Relaxed surfaces of Y5Ir2Te2 (Cmce)

Miller indices refer to the conventional cell with roughly a = 15.7 Å, b = 7.8 Å, c = 7.8 Å. A slab's termination, or an adsorbate's site, needn't be the most stable one. Unless it was free, the lattice is the bulk crystal's, which may come from another functional.

A (100) slab (4 Ir, 4 Te and 10 Y atoms), relaxed in RPBE:
18
Lattice="7.8538 0 0 0 7.8391 0 0 0 21.9456" pbc="T T F"
Te 3.927 0 7.673
Te 0 3.92 7.673
Y 1.358 1.353 9.161
Y 5.285 2.566 9.161
Y 2.569 5.273 9.161
Y 6.496 6.486 9.161
Y 3.927 0 10.973
Ir 6.834 1.017 10.973
Ir 2.908 2.902 10.973
Y 0 3.92 10.973
Ir 4.946 4.937 10.973
Ir 1.019 6.822 10.973
Y 1.358 1.353 12.784
Y 5.285 2.566 12.784
Y 2.569 5.273 12.784
Y 6.496 6.486 12.784
Te 3.927 0 14.272
Te 0 3.92 14.272

A (100) slab with H added as an adsorbate (1 H, 4 Ir, 4 Te and 10 Y atoms), relaxed in RPBE with the first 12 atoms held:
19
Lattice="0 7.8391 0 -7.8538 0 0 0 0 21.9456" pbc="T T F"
Te -3.927 0 6.424
Te 0 3.92 6.424
Y -6.496 1.353 7.911
Y -2.569 2.567 7.911
Y -5.285 5.272 7.911
Y -1.358 6.486 7.911
Y -3.927 0 9.723
Ir -1.02 1.018 9.723
Ir -4.947 2.902 9.723
Y 0 3.92 9.723
Ir -2.907 4.937 9.723
Ir -6.834 6.821 9.723
H -0.948 0.95 11.524
Y -2.618 2.615 11.537
Y -5.291 5.279 11.544
Y -6.477 1.333 11.561
Y -1.338 6.467 11.561
Te -3.953 0.016 13.012
Te -0.016 3.947 13.013

A (100) slab with H added as an adsorbate (1 H, 4 Ir, 4 Te and 10 Y atoms), relaxed in RPBE with the first 12 atoms held:
19
Lattice="0 7.8391 0 -7.8538 0 0 0 0 21.9456" pbc="T T F"
Te -3.927 0 6.424
Te 0 3.92 6.424
Y -6.496 1.353 7.911
Y -2.569 2.567 7.911
Y -5.285 5.272 7.911
Y -1.358 6.486 7.911
Y -3.927 0 9.723
Ir -1.02 1.018 9.723
Ir -4.947 2.902 9.723
Y 0 3.92 9.723
Ir -2.907 4.937 9.723
Ir -6.834 6.821 9.723
Y -5.252 5.24 11.531
Y -6.563 1.303 11.608
Y -1.308 6.552 11.608
Y -2.436 2.435 11.662
H -0.808 0.808 12.403
Te -7.834 4.001 13.015
Te -4.007 7.821 13.015

A (100) slab with OH added as an adsorbate (1 H, 4 Ir, 1 O, 4 Te and 10 Y atoms), relaxed in RPBE with the first 12 atoms held:
20
Lattice="0 7.8391 0 -7.8538 0 0 0 0 21.9456" pbc="T T F"
Te -3.927 0 6.424
Te 0 3.92 6.424
Y -6.496 1.353 7.911
Y -2.569 2.567 7.911
Y -5.285 5.272 7.911
Y -1.358 6.486 7.911
Y -3.927 0 9.723
Ir -1.02 1.018 9.723
Ir -4.947 2.902 9.723
Y 0 3.92 9.723
Ir -2.907 4.937 9.723
Ir -6.834 6.821 9.723
Y -2.573 2.571 11.537
Y -5.281 5.268 11.542
Y -6.589 1.258 11.695
Y -1.264 6.577 11.694
Te -3.927 0.003 13.026
Te -0.003 3.919 13.027
O -7.851 7.834 13.096
H -7.846 7.827 14.065

A (100) slab (8 Ir, 8 Te and 20 Y atoms), relaxed in RPBE:
36
Lattice="7.8538 0 0 0 7.8391 0 0 0 29.8759" pbc="T T F"
Te 3.927 0 7.683
Te 0 3.92 7.683
Y 1.334 1.33 9.165
Y 5.26 2.59 9.165
Y 2.593 5.249 9.165
Y 6.52 6.509 9.165
Y 3.927 0 10.983
Ir 6.802 1.056 10.975
Ir 2.876 2.863 10.975
Y 0 3.92 10.983
Ir 4.978 4.976 10.975
Ir 1.051 6.783 10.975
Y 1.268 1.269 12.812
Y 5.195 2.65 12.812
Y 2.659 5.189 12.812
Y 6.586 6.57 12.812
Te 3.927 0 14.298
Te 0 3.92 14.298
Te 0 0 15.578
Te 3.927 3.92 15.578
Y 2.659 1.269 17.064
Y 6.586 2.65 17.064
Y 1.268 5.189 17.064
Y 5.195 6.57 17.064
Y 0 0 18.892
Ir 4.978 1.056 18.901
Ir 1.051 2.863 18.901
Y 3.927 3.92 18.892
Ir 6.802 4.976 18.901
Ir 2.876 6.783 18.901
Y 2.593 1.33 20.711
Y 6.52 2.59 20.711
Y 1.334 5.249 20.711
Y 5.26 6.509 20.711
Te 0 0 22.193
Te 3.927 3.92 22.193

A (100) slab with H added as an adsorbate (1 H, 8 Ir, 8 Te and 20 Y atoms), relaxed in RPBE with the first 18 atoms held:
37
Lattice="0 7.8391 0 -7.8538 0 0 0 0 29.8759" pbc="T T F"
Te -3.927 0 6.432
Te 0 3.92 6.432
Y -6.52 1.33 7.915
Y -2.593 2.59 7.915
Y -5.26 5.249 7.915
Y -1.333 6.509 7.915
Y -3.927 0 9.734
Ir -1.051 1.056 9.725
Ir -4.978 2.863 9.725
Y 0 3.92 9.734
Ir -2.876 4.976 9.725
Ir -6.803 6.783 9.725
Y -6.586 1.269 11.562
Y -2.659 2.65 11.562
Y -5.195 5.189 11.562
Y -1.268 6.57 11.562
Te -3.927 0 13.048
Te 0 3.92 13.048
Te -7.851 0.011 14.337
Te -3.918 3.93 14.335
Y -5.159 1.256 15.814
Y -1.269 2.655 15.793
Y -6.592 5.187 15.814
Y -2.68 6.613 15.822
Y -7.846 0.018 17.64
Y -3.916 3.93 17.64
Ir -4.979 6.79 17.649
Ir -2.858 1.088 17.704
Ir -6.777 2.871 17.652
Ir -1.045 5.007 17.654
H -2.932 0.996 19.48
Y -5.27 1.337 19.501
Y -1.236 2.693 19.461
Y -6.489 5.287 19.468
Y -2.592 6.504 19.5
Te -7.811 0.038 20.941
Te -3.895 3.972 20.941

A (100) slab with H added as an adsorbate (1 H, 8 Ir, 8 Te and 20 Y atoms), relaxed in RPBE with the first 18 atoms held:
37
Lattice="0 7.8391 0 -7.8538 0 0 0 0 29.8759" pbc="T T F"
Te -3.927 0 6.432
Te 0 3.92 6.432
Y -6.52 1.33 7.915
Y -2.593 2.59 7.915
Y -5.26 5.249 7.915
Y -1.333 6.509 7.915
Y -3.927 0 9.734
Ir -1.051 1.056 9.725
Ir -4.978 2.863 9.725
Y 0 3.92 9.734
Ir -2.876 4.976 9.725
Ir -6.803 6.783 9.725
Y -6.586 1.269 11.562
Y -2.659 2.65 11.562
Y -5.195 5.189 11.562
Y -1.268 6.57 11.562
Te -3.927 0 13.048
Te 0 3.92 13.048
Te -3.927 3.927 14.318
Te -7.838 7.828 14.318
Y -5.203 1.288 15.826
Y -1.271 2.638 15.796
Y -6.602 5.165 15.83
Y -2.631 6.554 15.825
Ir -2.85 1.075 17.54
Ir -4.96 6.791 17.63
Ir -6.846 2.864 17.653
Y -3.946 3.944 17.651
Ir -1.039 4.923 17.653
Y -7.821 7.813 17.652
Y -5.172 1.271 19.511
Y -6.562 5.201 19.454
Y -2.642 6.586 19.51
Y -1.527 2.389 19.591
H -3.144 0.773 20.445
Te -3.959 3.996 20.927
Te -7.768 7.801 20.928

A (100) slab with CH3 added as an adsorbate (1 C, 3 H, 8 Ir, 8 Te and 20 Y atoms), relaxed in RPBE with the first 18 atoms held:
40
Lattice="0 7.8391 0 -7.8538 0 0 0 0 29.8759" pbc="T T F"
Te -3.927 0 6.432
Te 0 3.92 6.432
Y -6.52 1.33 7.915
Y -2.593 2.59 7.915
Y -5.26 5.249 7.915
Y -1.333 6.509 7.915
Y -3.927 0 9.734
Ir -1.051 1.056 9.725
Ir -4.978 2.863 9.725
Y 0 3.92 9.734
Ir -2.876 4.976 9.725
Ir -6.803 6.783 9.725
Y -6.586 1.269 11.562
Y -2.659 2.65 11.562
Y -5.195 5.189 11.562
Y -1.268 6.57 11.562
Te -3.927 0 13.048
Te 0 3.92 13.048
Te 0 0.001 14.317
Te -3.929 3.917 14.317
Y -5.177 1.249 15.818
Y -1.267 2.654 15.822
Y -6.591 5.182 15.821
Y -2.681 6.588 15.814
Ir -2.869 1.065 17.628
Ir -6.793 2.85 17.611
Ir -1.071 4.99 17.602
Ir -4.989 6.769 17.629
Y -3.932 3.917 17.662
Y -0.001 7.838 17.658
Y -5.244 1.308 19.447
Y -2.606 6.518 19.447
Y -1.22 2.704 19.579
Y -6.643 5.129 19.581
Te -7.849 0.003 20.896
Te -3.933 3.91 20.899
C -0.07 3.98 21.52
H -0.336 3.012 21.996
H -6.94 4.193 21.99
H -0.764 4.715 21.961

A (100) slab (8 Ir, 8 Te and 20 Y atoms, net moment 3.6 μB), relaxed in r2SCAN+rVV10:
36
Lattice="7.7076 0 0 0 7.7349 0 0 0 29.6297" pbc="T T F"
Te 0 0 7.662
Te 3.854 3.867 7.662
Y 2.555 1.309 9.101
Y 6.409 2.559 9.101
Y 1.299 5.176 9.101
Y 5.153 6.426 9.101
Y 0 0 10.92
Ir 4.895 1.05 10.915
Ir 1.041 2.817 10.915
Y 3.854 3.867 10.92
Ir 6.666 4.918 10.915
Ir 2.812 6.685 10.915
Y 2.619 1.249 12.746
Y 6.472 2.619 12.746
Y 1.235 5.116 12.746
Y 5.089 6.486 12.746
Te 0 0 14.181
Te 3.854 3.867 14.181
Te 3.854 0 15.448
Te 0 3.867 15.448
Y 1.235 1.249 16.883
Y 5.089 2.619 16.883
Y 2.619 5.116 16.883
Y 6.472 6.486 16.883
Y 3.854 0 18.71
Ir 6.666 1.05 18.714
Ir 2.812 2.817 18.714
Y 0 3.867 18.71
Ir 4.895 4.918 18.714
Ir 1.041 6.685 18.714
Y 1.299 1.309 20.529
Y 5.153 2.559 20.529
Y 2.555 5.176 20.529
Y 6.409 6.426 20.529
Te 3.854 0 21.968
Te 0 3.867 21.968
